Relaxed structures: BaTa5O8

One point defect at a time was put into BaTa5O8: O vacancy (site 2 of 2); Ta vacancy (4-fold site); N interstitial. The perfect cell has 28 atoms. Its lattice was held, and the atoms relaxed.

BaTa5O8 (P4/m), relaxed in r2SCAN:
{"group": "P4/m", "cell": {"a": 6.612, "c": 4.107}, "sites": [["Ba", "1a", 0, 0, 0], ["O", "4j", 0.2025, 0.3849, 0], ["O", "4k", 0.0966, 0.6963, 0.5], ["Ta", "1c", 0.5, 0.5, 0], ["Ta", "4k", 0.2148, 0.4, 0.5]]}

BaTa5O8 (P4/m), relaxed in PBEsol:
{"group": "P4/m", "cell": {"a": 6.573, "c": 4.096}, "sites": [["Ba", "1a", 0, 0, 0], ["O", "4j", 0.2012, 0.3854, 0], ["O", "4k", 0.0969, 0.6988, 0.5], ["Ta", "1c", 0.5, 0.5, 0], ["Ta", "4k", 0.213, 0.4001, 0.5]]}

A neutral O vacancy (site 2 of 2) in BaTa5O8 (P4/m), 28-atom cell, relaxed in r2SCAN:
27
Lattice="6.6122 0 4.1074 0 6.6122 4.1074 -6.6122 0 4.1074" pbc="T T T"
Ba -0.009 0.019 0.017
O 2.017 0.609 2.054
O -0.64 1.98 2.054
Ba -0.009 0.019 4.091
O -2.553 1.339 4.106
O 4.06 1.339 4.109
O 1.333 2.541 4.101
Ta 3.299 3.305 4.106
O -1.332 4.063 4.107
O 1.993 0.646 6.161
Ta -2.66 1.413 6.161
Ta 3.972 1.427 6.161
O -0.654 2.006 6.161
Ta -5.218 2.643 6.161
Ta 1.406 2.644 6.161
Ta -1.416 3.969 6.161
Ta 5.237 3.965 6.161
O 0.648 4.61 6.161
Ta -3.952 5.207 6.161
Ta 2.653 5.185 6.161
O -1.982 5.979 6.161
O 1.333 2.541 8.221
Ta 3.299 3.305 8.216
O -1.332 4.063 8.216
O -4.069 5.278 8.205
O 2.543 5.278 8.225
O -1.995 5.965 10.269

A neutral O vacancy (site 2 of 2) in BaTa5O8 (P4/m), 28-atom cell, relaxed in PBEsol:
27
Lattice="6.5727 0 4.0963 0 6.5727 4.0963 -6.5727 0 4.0963" pbc="T T T"
Ba -0.007 0.017 0.015
O 1.988 0.61 2.048
O -0.639 1.962 2.048
Ba -0.007 0.017 4.081
O -2.54 1.324 4.095
O 4.033 1.324 4.098
O 1.318 2.529 4.09
Ta 3.279 3.286 4.094
O -1.316 4.036 4.096
O 1.963 0.644 6.145
Ta -2.641 1.391 6.145
Ta 3.947 1.405 6.145
O -0.652 1.978 6.145
Ta -5.193 2.625 6.145
Ta 1.385 2.628 6.144
Ta -1.396 3.947 6.145
Ta 5.214 3.944 6.145
O 0.648 4.598 6.144
Ta -3.932 5.185 6.145
Ta 2.64 5.169 6.144
O -1.959 5.941 6.145
O 1.318 2.529 8.199
Ta 3.279 3.286 8.195
O -1.316 4.036 8.193
O -4.044 5.255 8.183
O 2.529 5.255 8.202
O -1.962 5.932 10.241

A neutral Ta vacancy (4-fold site) in BaTa5O8 (P4/m), 28-atom cell, relaxed in r2SCAN:
{"group": "I4/m", "cell": {"a": 9.351, "c": 8.215}, "sites": [["Ba", "4c", 0, 0.5, 0], ["O", "8h", 0.0907, 0.7948, 0.5], ["O", "8h", 0.091, 0.7951, 0], ["O", "16i", 0.1024, 0.3008, 0.2431], ["Ta", "2b", 0, 0, 0.5], ["Ta", "16i", 0.0957, 0.8042, 0.2407]]}

A neutral Ta vacancy (4-fold site) in BaTa5O8 (P4/m), 28-atom cell, relaxed in PBEsol:
{"group": "I4/m", "cell": {"a": 9.295, "c": 8.193}, "sites": [["Ba", "4c", 0, 0.5, 0], ["O", "8h", 0.0932, 0.7947, 0.5], ["O", "8h", 0.0937, 0.7945, 0], ["O", "16i", 0.0987, 0.3022, 0.2435], ["Ta", "2b", 0, 0, 0.5], ["Ta", "16i", 0.0989, 0.8024, 0.2409]]}

A neutral N interstitial in BaTa5O8 (P4/m), 28-atom cell, relaxed in r2SCAN:
{"group": "I4/m", "cell": {"a": 9.351, "c": 8.215}, "sites": [["Ba", "4d", 0, 0.5, 0.25], ["N", "2b", 0, 0, 0.5], ["O", "8h", 0.0999, 0.3022, 0.5], ["O", "8h", 0.1051, 0.304, 0], ["O", "16i", 0.0928, 0.7936, 0.2522], ["Ta", "4e", 0, 0, 0.2347], ["Ta", "8h", 0.089, 0.8076, 0], ["Ta", "8h", 0.0983, 0.8008, 0.5]]}

A neutral N interstitial in BaTa5O8 (P4/m), 28-atom cell, relaxed in PBEsol:
{"group": "I4/m", "cell": {"a": 9.295, "c": 8.193}, "sites": [["Ba", "4d", 0, 0.5, 0.25], ["N", "2b", 0, 0, 0.5], ["O", "8h", 0.0979, 0.3042, 0.5], ["O", "8h", 0.1024, 0.3048, 0], ["O", "16i", 0.0946, 0.7935, 0.2514], ["Ta", "4e", 0, 0, 0.2367], ["Ta", "8h", 0.0912, 0.8059, 0], ["Ta", "8h", 0.0995, 0.8001, 0.5]]}
